Relaxed structures from a DFT study of these cases:
- an N dangling bond (backed by two Si) with S in place of the N near the interface of SiO2 on Si3N4
- an N dangling bond (backed by two Si) near the interface of SiO2 on Si3N4

They can include metastable forms and reference structures, such as a clean host or a free molecule. Learned potentials proposed many of the starting structures, and made any amorphous part.

A periodic cell (H10N80O75SSi97, charge +2), relaxed in r2SCAN:
263
Lattice="11.3 0 0 0 11.3 0 0.0291 0.0511 25.4063" pbc="T T T"
Si 6.896 8.656 0.225
O 6.355 10.196 0.159
N 1.848 6.506 0.333
Si 3.227 9.77 0.29
O 10.541 10.601 0.295
O 9.034 5.873 0.376
N 10.749 7.883 0.394
Si 9.649 2.235 0.632
O 4.989 5.975 0.789
N 4.214 8.413 0.798
O 11.062 2.966 0.946
N 1.697 9.293 0.877
Si 6.116 4.857 1.046
Si 1.157 2.049 1.063
N 3.799 11.181 1.098
N 8.26 3.031 1.229
Si 3.485 3.858 1.315
Si 5.521 10.917 1.299
Si 10.048 6.646 1.373
N 6.287 1.049 1.694
O 2.567 2.567 1.678
N 5.11 3.544 1.731
N 9.305 0.85 1.827
N 6.648 7.997 1.818
Si 1.573 6.168 1.948
Si 10.679 11.108 1.85
Si 7.826 1.541 2.048
N 11.252 5.546 1.975
N 0.677 0.916 2.234
N 2.748 4.987 2.343
N 7.133 5.319 2.384
Si 5.045 8.426 2.362
Si 8.122 3.978 2.628
Si 1.332 9.199 2.57
Si 5.473 2.179 2.705
N 5.217 10.065 2.816
Si 7.429 6.973 2.934
N 9.188 7.145 2.871
H 10.291 9.054 2.9
N 11.006 9.776 2.853
Si 3.767 11.022 2.889
N 1.507 7.558 3.081
N 7.156 2.6 3.445
Si 11.028 4.659 3.414
H 3.645 6.882 3.454
N 2.39 10.205 3.515
N 9.511 3.905 3.604
N 4.322 1.287 3.652
N 0.897 3.453 3.743
N 4.423 7.482 3.675
H 9.7 1.496 3.845
Si 0.699 1.726 3.846
Si 2.41 4.263 3.854
N 10.448 1.345 4.501
Si 9.709 6.779 4.509
N 11.187 5.997 4.643
N 6.838 7.406 4.569
N 2.453 5.684 4.742
Si 1.371 6.928 4.727
N 1.948 1.154 4.92
N 3.445 3.528 5.008
Si 3.512 1.868 5.119
N 8.494 5.633 5.07
Si 5.258 7.209 5.149
Si 1.894 10.718 5.103
S 7.209 2.714 5.206
Si 8.93 4.056 5.247
N 0.33 10.405 5.686
Si 10.293 0.301 5.795
N 9.296 7.823 5.823
Si 7.815 6.892 5.902
Si 3.324 4.992 5.978
N 4.902 5.643 6.027
H 10.748 4.702 6.203
N 1.852 7.705 6.219
N 3.086 10.133 6.229
N 8.908 10.7 6.292
N 10.026 4.042 6.522
H 5.573 10.67 6.463
N 5.072 8.255 6.562
N 4.177 1.514 6.689
Si 3.358 8.508 6.803
Si 9.313 9.093 6.901
Si 4.28 11.104 6.987
N 10.736 0.846 7.332
N 2.286 5.168 7.379
Si 5.824 5.293 7.44
N 7.046 6.547 7.386
Si 0.369 10.626 7.395
N 6.106 3.518 7.695
Si 1.816 6.794 7.749
N 7.701 9.139 7.743
Si 7.985 10.858 7.783
Si 6.335 8.117 7.872
N 6.755 0.793 8.03
N 10.76 9.283 7.957
N 1.65 0.203 8.142
Si 7.305 2.4 8.086
Si 4.605 2.502 8.087
N 0.559 3.163 8.204
Si 10.22 3.748 8.168
N 3.167 7.675 8.33
Si 0.558 1.494 8.402
N 8.905 2.625 8.487
Si 1.93 4.063 8.626
N 4.186 10.804 8.715
N 3.228 3.064 8.885
N 4.925 5.519 8.851
N 0.567 6.943 8.941
N 8.89 11.102 9.216
Si 5.594 0.295 9.316
Si 0.221 8.594 9.319
N 10.183 4.835 9.485
Si 4.29 6.994 9.454
N 5.624 8.115 9.479
Si 2.57 10.942 9.46
Si 9.466 1.368 9.614
H 5.289 4.976 9.628
N 5.081 1.84 9.704
H 9.274 5.035 9.882
N 1.668 9.533 9.876
N 11.134 1.267 9.971
N 1.661 4.792 10.163
Si 0.205 5.714 10.184
N 6.457 10.606 10.336
Si 3.546 2.289 10.448
N 2.418 0.973 10.685
Si 8.045 11.141 10.711
N 10.874 8.676 10.898
Si 5.861 9.09 10.887
N 8.455 1.552 10.968
N 3.831 6.466 11.029
H 8.765 7.045 11.016
Si 0.653 0.848 11.413
Si 2.887 5.001 11.359
Si 1.149 9.192 11.484
N 3.654 3.47 11.714
N 11.12 6.223 11.812
Si 9.935 7.527 11.769
N 4.447 9.149 11.918
O 7.047 8.713 11.954
Si 3.738 7.61 12.33
N 0.94 10.66 12.288
N 8.694 10.745 12.258
N 2.003 7.977 12.388
Si 9.073 1.163 12.515
N 10.777 1.588 12.603
O 2.182 5.384 12.776
O 5.605 4.725 12.925
Si 1.104 6.586 12.933
Si 7.427 9.917 13.037
N 6.077 11.043 13.038
Si 4.525 3.531 13.271
N 9.591 8.144 13.323
Si 4.596 10.228 13.333
H 10.184 8.941 13.537
O 3.249 11.117 13.522
O 5.389 2.218 13.577
O 8.019 1.635 13.674
N 4.638 7.029 13.749
Si 1.691 10.73 13.824
Si 6.001 5.944 13.922
O 7.446 6.737 13.9
Si 6.488 1.128 13.972
Si 0.115 1.884 14.151
O 1.216 3.055 14.172
O 0.794 6.86 14.508
Si 8.403 7.92 14.543
O 0.891 0.544 14.636
O 3.602 3.747 14.621
O 1.512 9.391 14.671
N 7.556 9.423 14.675
N 4.83 9.526 14.906
O 10.26 2.205 15.208
Si 4.498 7.895 15.249
O 6.179 5.14 15.328
Si 2.248 3.278 15.424
O 6.372 0.512 15.481
Si 1.508 7.987 15.462
Si 6.266 10.17 15.658
O 3.028 7.582 15.821
O 9.128 7.751 15.968
O 2.428 1.857 16.236
O 5.629 7.389 16.32
O 1.517 4.348 16.449
Si 6.323 5.957 16.719
Si 10.239 1.99 16.81
O 10.498 5.771 16.832
O 0.805 8.219 16.886
O 8.741 1.545 17.14
Si 9.302 6.772 17.245
O 0.081 0.949 17.254
O 7.819 6.09 17.331
O 6.133 9.941 17.262
Si 1.688 0.886 17.37
Si 0.212 4.654 17.413
O 1.974 10.563 17.462
O 10.589 3.349 17.58
O 5.451 5.138 17.761
Si 1.22 9.247 18.089
O 4.669 2.79 18.37
Si 7.962 1.788 18.526
O 7.266 3.252 18.566
Si 5.821 10.767 18.632
O 6.83 0.695 18.702
O 2.249 1.568 18.733
Si 5.79 3.905 18.735
O 9.669 7.499 18.661
O 11.096 9.706 18.719
O 4.366 0.156 18.771
O 0.615 5.113 18.898
Si 3.816 1.641 19.132
O 2.102 8.401 19.185
Si 9.984 8.846 19.527
O 9.049 1.512 19.685
O 8.569 9.586 19.76
O 6.032 9.84 19.95
O 5.739 4.602 20.189
O 3.858 6.571 20.215
Si 0.753 4.988 20.499
Si 2.525 7.479 20.47
O 3.923 2.111 20.677
O 1.839 3.813 20.745
Si 7.384 9.854 20.845
O 1.337 6.451 20.942
O 10.622 8.753 21.035
Si 4.851 5.609 21.085
Si 8.975 1.002 21.214
O 10.663 4.567 21.293
Si 3.144 3.248 21.513
O 7.681 11.334 21.49
O 10.258 0.086 21.579
O 2.909 8.479 21.707
O 8.966 2.416 22.02
O 3.994 4.554 21.984
O 5.82 6.521 21.991
O 7.299 8.723 22.009
Si 10.855 9.98 22.095
Si 10.046 3.556 22.436
O 1.13 10.291 22.351
O 2.676 2.467 22.831
Si 6.833 7.418 22.857
Si 2.209 9.241 22.932
O 11.281 2.686 23.002
O 8.124 6.519 23.292
O 10.138 9.486 23.464
Si 1.407 2.943 23.667
O 9.332 4.312 23.7
O 1.454 4.625 23.769
O 1.304 8.176 23.774
O 3.698 6.57 23.979
O 3.231 9.868 24.052
Si 8.354 5.377 24.418
N 6.132 7.821 24.382
Si 2.566 5.521 24.552
H 9.567 1.762 24.686
O 1.492 1.897 24.917
O 6.929 4.795 25.012
Si 9.985 9.281 25.042
Si 4.713 7.212 25.103
O 3.396 4.265 25.177
Si 1.109 8.014 25.358
O 8.474 8.904 25.366

A periodic cell (H10N80O75SSi97, charge +2), relaxed in r2SCAN:
263
Lattice="11.3 0 0 0 11.3 0 0.0291 0.0511 25.4063" pbc="T T T"
O 6.313 10.16 0.115
Si 6.888 8.642 0.219
N 1.831 6.5 0.322
Si 3.216 9.755 0.282
O 10.534 10.599 0.293
O 9.016 5.902 0.367
N 10.736 7.885 0.41
Si 9.693 2.268 0.621
O 4.985 5.969 0.788
N 4.199 8.395 0.797
O 11.118 2.984 0.941
N 1.688 9.284 0.871
Si 1.182 2.038 1.037
Si 6.114 4.842 1.04
N 3.782 11.168 1.082
N 8.333 3.105 1.171
Si 5.514 10.927 1.25
Si 3.49 3.856 1.296
Si 10.037 6.635 1.378
N 6.272 1.056 1.578
O 2.582 2.559 1.663
N 5.1 3.544 1.696
N 9.301 0.896 1.804
N 6.644 7.998 1.829
Si 10.655 11.133 1.842
Si 1.57 6.163 1.938
Si 7.796 1.61 1.965
N 11.247 5.547 1.973
N 0.698 0.903 2.203
N 2.746 4.986 2.331
N 7.13 5.309 2.38
Si 5.039 8.43 2.354
Si 1.324 9.207 2.564
Si 5.531 2.187 2.678
Si 8.084 3.929 2.659
N 10.999 9.791 2.843
N 5.212 10.074 2.779
Si 7.418 6.939 2.916
N 9.17 7.106 2.904
H 10.285 9.072 2.916
Si 3.769 11.046 2.873
N 1.507 7.56 3.076
N 7.12 2.607 3.283
Si 11.03 4.638 3.396
H 3.642 6.904 3.455
N 2.402 10.201 3.505
N 4.338 1.291 3.623
N 9.518 3.901 3.62
N 0.908 3.442 3.732
N 4.434 7.487 3.683
H 9.737 1.532 3.829
Si 0.74 1.709 3.813
Si 2.418 4.256 3.838
N 10.496 1.299 4.451
Si 9.69 6.729 4.532
N 11.186 5.991 4.637
N 6.854 7.302 4.596
N 2.446 5.678 4.738
Si 1.366 6.924 4.713
N 1.978 1.15 4.906
N 3.451 3.525 5.001
Si 3.552 1.862 5.104
Si 1.906 10.721 5.088
N 8.494 5.528 5.179
Si 5.251 7.159 5.152
Si 9.06 3.956 5.304
S 7.864 2.258 5.66
N 0.342 10.393 5.671
Si 10.286 0.29 5.767
N 9.279 7.762 5.863
Si 3.308 4.973 5.972
N 4.879 5.643 6.048
Si 7.812 6.823 5.962
N 1.855 7.699 6.216
N 3.089 10.141 6.232
H 10.88 4.84 6.271
N 8.928 10.656 6.297
H 5.563 10.63 6.465
N 10.191 4.142 6.558
N 5.067 8.222 6.57
N 4.191 1.519 6.696
Si 3.344 8.525 6.791
Si 9.312 9.066 6.915
Si 4.287 11.119 6.995
N 10.749 0.854 7.292
N 2.273 5.164 7.381
N 7.019 6.527 7.431
Si 0.372 10.63 7.372
Si 5.794 5.257 7.475
Si 7.395 2.423 7.703
N 6.056 3.531 7.72
Si 1.816 6.792 7.741
N 7.712 9.13 7.772
Si 7.987 10.863 7.785
Si 6.35 8.106 7.907
N 6.773 0.809 8.015
N 10.769 9.286 7.959
Si 4.642 2.521 8.118
N 1.634 0.199 8.158
Si 10.227 3.781 8.213
N 0.559 3.164 8.265
N 3.166 7.694 8.33
Si 0.532 1.483 8.407
N 8.911 2.697 8.521
Si 1.948 4.068 8.649
N 4.201 10.815 8.72
N 3.235 3.066 8.898
N 4.879 5.537 8.867
N 0.582 6.95 8.944
N 8.894 11.152 9.219
Si 5.63 0.329 9.304
Si 0.235 8.602 9.318
N 10.19 4.882 9.518
Si 4.287 7.01 9.477
N 5.619 8.126 9.496
Si 2.587 10.958 9.461
Si 9.413 1.45 9.632
H 5.218 4.964 9.633
N 5.069 1.835 9.735
N 1.693 9.528 9.88
N 11.1 1.279 9.972
H 9.296 4.979 9.982
N 1.673 4.811 10.178
Si 0.223 5.738 10.204
N 6.468 10.615 10.333
Si 3.547 2.29 10.456
N 2.399 0.982 10.69
Si 8.046 11.164 10.716
N 10.891 8.684 10.899
Si 5.862 9.114 10.895
N 8.428 1.571 11.003
N 3.828 6.485 11.049
H 8.771 7.067 11.031
Si 0.643 0.86 11.408
Si 2.895 5.008 11.379
Si 1.163 9.2 11.491
N 3.654 3.475 11.728
N 11.132 6.249 11.828
Si 9.941 7.548 11.781
N 4.447 9.168 11.927
O 7.042 8.725 11.966
Si 3.746 7.629 12.346
N 0.94 10.669 12.287
N 8.698 10.751 12.262
N 2.011 7.992 12.406
Si 9.074 1.17 12.53
N 10.778 1.602 12.605
O 2.187 5.397 12.795
O 5.602 4.743 12.929
Si 1.114 6.601 12.952
Si 7.427 9.931 13.043
N 6.079 11.059 13.048
Si 4.53 3.542 13.279
N 9.597 8.166 13.333
Si 4.597 10.246 13.341
O 3.247 11.131 13.53
O 5.404 2.237 13.592
H 10.198 8.953 13.561
O 8.033 1.631 13.704
N 4.644 7.046 13.761
Si 1.689 10.744 13.828
Si 6.007 5.957 13.927
O 7.452 6.752 13.9
Si 6.494 1.14 13.987
Si 0.117 1.9 14.152
O 1.227 3.062 14.167
O 0.796 6.876 14.523
O 0.881 0.553 14.636
O 3.608 3.757 14.63
Si 8.404 7.934 14.55
O 1.511 9.405 14.675
N 7.555 9.435 14.682
N 4.832 9.54 14.913
O 10.267 2.23 15.211
O 6.19 5.153 15.33
Si 4.501 7.908 15.262
Si 2.251 3.286 15.427
O 6.369 0.522 15.494
Si 1.508 8.005 15.475
Si 6.268 10.181 15.67
O 3.029 7.601 15.832
O 9.129 7.763 15.974
O 2.427 1.861 16.233
O 5.632 7.399 16.328
O 1.515 4.354 16.447
Si 6.328 5.966 16.724
Si 10.239 2.005 16.813
O 10.498 5.78 16.827
O 0.798 8.235 16.892
O 8.742 1.555 17.14
Si 9.305 6.782 17.249
O 0.081 0.961 17.253
O 7.822 6.101 17.336
O 6.135 9.943 17.27
Si 1.687 0.895 17.372
Si 0.211 4.664 17.414
O 1.969 10.572 17.466
O 10.587 3.361 17.586
O 5.453 5.143 17.758
Si 1.213 9.261 18.099
O 4.673 2.794 18.355
Si 7.963 1.792 18.529
O 7.268 3.256 18.568
Si 5.82 10.773 18.639
O 6.83 0.701 18.7
O 2.251 1.58 18.731
Si 5.791 3.908 18.732
O 9.673 7.507 18.664
O 11.088 9.72 18.727
O 4.364 0.162 18.767
O 0.616 5.13 18.893
Si 3.82 1.65 19.126
O 2.096 8.41 19.187
Si 9.979 8.854 19.535
O 9.05 1.509 19.686
O 8.56 9.587 19.766
O 6.026 9.848 19.957
O 5.734 4.606 20.183
O 3.854 6.577 20.204
Si 0.751 4.993 20.496
Si 2.52 7.483 20.468
O 3.933 2.126 20.666
O 1.842 3.82 20.727
O 1.334 6.455 20.941
Si 7.378 9.859 20.855
O 10.616 8.756 21.04
Si 4.846 5.617 21.077
Si 8.97 1.008 21.22
O 10.66 4.57 21.282
Si 3.145 3.258 21.501
O 7.673 11.342 21.492
O 10.247 0.087 21.589
O 2.901 8.479 21.706
O 8.96 2.426 22.015
O 3.988 4.565 21.976
O 5.815 6.531 21.977
O 7.291 8.729 22.018
Si 10.844 9.98 22.105
Si 10.046 3.563 22.432
O 1.121 10.291 22.356
O 2.678 2.47 22.812
Si 6.832 7.413 22.854
Si 2.196 9.234 22.932
O 11.284 2.683 22.977
O 8.123 6.514 23.279
O 10.127 9.477 23.469
Si 1.407 2.941 23.65
O 9.343 4.324 23.696
O 1.442 4.626 23.743
O 1.285 8.171 23.771
O 3.686 6.57 23.972
O 3.224 9.853 24.048
Si 8.348 5.375 24.415
N 6.13 7.796 24.385
Si 2.548 5.52 24.536
H 9.648 1.779 24.676
O 1.503 1.882 24.888
O 6.915 4.807 24.993
Si 4.705 7.194 25.1
Si 9.974 9.282 25.05
O 3.372 4.265 25.16
Si 1.091 8.008 25.355
O 8.464 8.908 25.376

A periodic cell (H10N80O75SSi97, charge +3, net moment 1 μB), relaxed in r2SCAN:
263
Lattice="11.3 0 0 0 11.3 0 0.0291 0.0511 25.4063" pbc="T T T"
Si 6.897 8.658 0.215
O 6.354 10.196 0.156
N 1.849 6.507 0.328
Si 3.225 9.773 0.281
O 10.544 10.602 0.293
O 9.026 5.871 0.382
N 10.75 7.885 0.392
Si 9.65 2.235 0.626
O 4.986 5.981 0.792
N 4.213 8.415 0.792
N 1.697 9.293 0.874
O 11.058 2.968 0.955
Si 6.109 4.858 1.041
Si 1.154 2.052 1.063
N 3.797 11.182 1.097
N 8.257 3.025 1.225
Si 3.482 3.859 1.313
Si 5.519 10.915 1.294
Si 10.049 6.647 1.362
N 6.285 1.045 1.696
O 2.56 2.574 1.687
N 5.106 3.545 1.732
N 9.306 0.848 1.832
N 6.648 8.001 1.816
Si 10.681 11.107 1.845
Si 1.573 6.169 1.939
Si 7.825 1.536 2.044
N 11.251 5.552 1.974
N 0.674 0.92 2.239
N 2.748 4.993 2.346
Si 5.042 8.426 2.348
N 7.126 5.317 2.388
Si 8.117 3.975 2.617
Si 1.33 9.2 2.562
Si 5.47 2.178 2.698
N 5.211 10.061 2.815
Si 7.43 6.971 2.915
N 9.185 7.143 2.872
H 10.292 9.054 2.885
N 11.005 9.777 2.855
Si 3.764 11.022 2.882
N 1.509 7.559 3.08
N 7.153 2.6 3.443
Si 11.024 4.663 3.408
H 3.642 6.874 3.428
N 2.389 10.205 3.514
N 4.319 1.286 3.65
N 9.502 3.92 3.601
N 4.424 7.465 3.662
H 9.708 1.43 3.807
Si 0.692 1.733 3.843
N 0.891 3.46 3.751
Si 2.406 4.265 3.85
N 10.436 1.359 4.502
Si 9.709 6.789 4.505
N 11.183 6.003 4.645
N 6.835 7.386 4.577
N 2.45 5.686 4.748
Si 1.366 6.93 4.716
N 1.942 1.16 4.922
N 3.441 3.528 5.01
Si 3.511 1.866 5.111
N 8.502 5.641 5.098
Si 5.248 7.166 5.126
Si 1.886 10.726 5.09
S 7.187 2.74 5.2
Si 8.929 4.051 5.24
N 0.329 10.403 5.685
Si 10.293 0.307 5.79
N 9.292 7.836 5.82
Si 7.82 6.904 5.917
Si 3.314 4.983 5.977
N 4.899 5.638 6.033
H 10.751 4.704 6.191
N 1.845 7.706 6.221
N 3.086 10.14 6.223
N 8.909 10.706 6.294
N 10.027 4.049 6.517
H 5.567 10.626 6.478
N 5.047 8.211 6.569
N 4.186 1.509 6.684
Si 3.327 8.526 6.789
Si 9.321 9.103 6.898
Si 4.28 11.106 6.991
N 10.742 0.851 7.326
N 2.293 5.174 7.385
Si 5.829 5.287 7.448
N 7.044 6.55 7.397
Si 0.37 10.632 7.391
N 6.107 3.521 7.693
Si 1.807 6.79 7.743
N 7.702 9.143 7.742
Si 7.99 10.865 7.786
Si 6.358 8.11 7.905
N 6.756 0.794 8.023
N 10.764 9.286 7.958
N 1.65 0.201 8.147
Si 7.312 2.399 8.068
Si 4.606 2.499 8.085
N 0.559 3.17 8.198
Si 10.218 3.755 8.166
N 3.17 7.687 8.328
Si 0.56 1.498 8.4
N 8.908 2.628 8.484
Si 1.931 4.064 8.632
N 4.19 10.803 8.716
N 4.922 5.526 8.849
N 3.231 3.066 8.882
N 0.572 6.941 8.938
N 8.893 11.107 9.218
Si 5.599 0.298 9.317
Si 0.225 8.594 9.315
N 10.18 4.843 9.482
Si 4.298 6.995 9.469
N 5.627 8.117 9.489
Si 2.578 10.95 9.463
Si 9.468 1.375 9.618
H 5.259 4.964 9.625
N 5.083 1.841 9.7
H 9.276 5.009 9.906
N 1.692 9.516 9.867
N 11.138 1.274 9.969
N 1.661 4.793 10.166
Si 0.204 5.713 10.188
N 6.461 10.608 10.335
Si 3.551 2.292 10.45
N 2.422 0.975 10.684
Si 8.048 11.147 10.717
N 10.891 8.677 10.898
Si 5.865 9.098 10.899
N 8.459 1.556 10.971
N 3.829 6.467 11.033
H 8.769 7.065 11.011
Si 0.653 0.857 11.417
Si 2.885 4.997 11.367
Si 1.166 9.188 11.487
N 3.657 3.471 11.714
N 11.121 6.235 11.81
Si 9.934 7.537 11.775
N 4.448 9.15 11.919
O 7.053 8.716 11.957
Si 3.744 7.611 12.338
N 0.956 10.662 12.278
N 8.698 10.748 12.261
N 2.01 7.972 12.389
Si 9.078 1.168 12.521
N 10.783 1.59 12.602
O 2.18 5.383 12.78
O 5.602 4.727 12.925
Si 1.105 6.586 12.94
Si 7.433 9.918 13.043
N 6.081 11.043 13.038
Si 4.527 3.532 13.279
N 9.591 8.153 13.327
Si 4.6 10.231 13.334
O 3.253 11.115 13.53
O 5.39 2.216 13.572
H 10.204 8.929 13.563
O 8.02 1.638 13.674
N 4.647 7.033 13.75
Si 1.693 10.731 13.828
Si 6.012 5.939 13.926
O 7.451 6.74 13.892
Si 6.49 1.131 13.975
Si 0.117 1.888 14.157
O 1.222 3.054 14.172
O 0.789 6.864 14.508
O 0.886 0.541 14.63
O 3.603 3.747 14.623
Si 8.406 7.915 14.551
O 1.511 9.386 14.66
N 7.551 9.417 14.68
N 4.841 9.519 14.903
O 10.257 2.204 15.205
O 6.19 5.138 15.329
Si 4.501 7.886 15.259
Si 2.249 3.276 15.432
O 6.371 0.51 15.48
Si 1.503 7.989 15.469
Si 6.271 10.172 15.674
O 3.027 7.583 15.816
O 9.133 7.748 15.97
O 2.427 1.851 16.234
O 5.635 7.383 16.32
O 1.519 4.348 16.451
Si 6.33 5.95 16.726
Si 10.236 1.989 16.811
O 10.505 5.772 16.832
O 0.803 8.224 16.887
O 8.737 1.543 17.138
O 0.08 0.948 17.247
O 7.825 6.089 17.332
Si 9.309 6.77 17.252
O 6.123 9.938 17.269
Si 1.686 0.885 17.374
Si 0.213 4.651 17.419
O 1.973 10.562 17.459
O 10.587 3.349 17.576
O 5.449 5.133 17.759
Si 1.218 9.251 18.096
O 4.664 2.787 18.369
Si 7.958 1.787 18.526
O 7.262 3.25 18.562
Si 5.815 10.768 18.643
O 6.827 0.692 18.697
O 2.245 1.57 18.734
Si 5.786 3.9 18.736
O 9.673 7.5 18.664
O 11.094 9.71 18.719
O 4.36 0.155 18.776
O 0.615 5.108 18.903
Si 3.812 1.641 19.136
O 2.102 8.399 19.184
Si 9.984 8.849 19.53
O 9.046 1.512 19.683
O 8.567 9.585 19.759
O 6.029 9.838 19.957
O 5.734 4.598 20.188
O 3.858 6.57 20.215
Si 0.752 4.987 20.505
Si 2.525 7.478 20.469
O 3.922 2.112 20.679
O 1.836 3.812 20.753
Si 7.384 9.855 20.848
O 1.337 6.452 20.944
O 10.623 8.756 21.036
Si 4.849 5.607 21.085
Si 8.972 1.005 21.214
O 10.662 4.569 21.299
Si 3.145 3.248 21.517
O 7.679 11.334 21.491
O 10.256 0.091 21.578
O 2.91 8.481 21.704
O 8.962 2.417 22.02
O 3.992 4.555 21.989
O 5.821 6.518 21.991
O 7.303 8.722 22.011
Si 10.854 9.986 22.091
Si 10.044 3.554 22.437
O 1.129 10.297 22.351
O 2.678 2.465 22.836
Si 6.836 7.415 22.85
Si 2.209 9.245 22.924
O 11.276 2.681 23.006
O 8.125 6.517 23.294
O 10.136 9.488 23.461
Si 1.405 2.939 23.664
O 9.333 4.306 23.71
O 1.45 4.622 23.771
O 1.305 8.179 23.769
O 3.698 6.57 23.975
O 3.23 9.871 24.048
Si 8.352 5.373 24.415
N 6.134 7.819 24.38
Si 2.565 5.519 24.543
H 9.571 1.753 24.683
O 1.49 1.897 24.921
O 6.927 4.793 25.015
Si 9.985 9.284 25.036
Si 4.713 7.212 25.095
O 3.397 4.267 25.178
Si 1.11 8.015 25.349
O 8.478 8.907 25.376
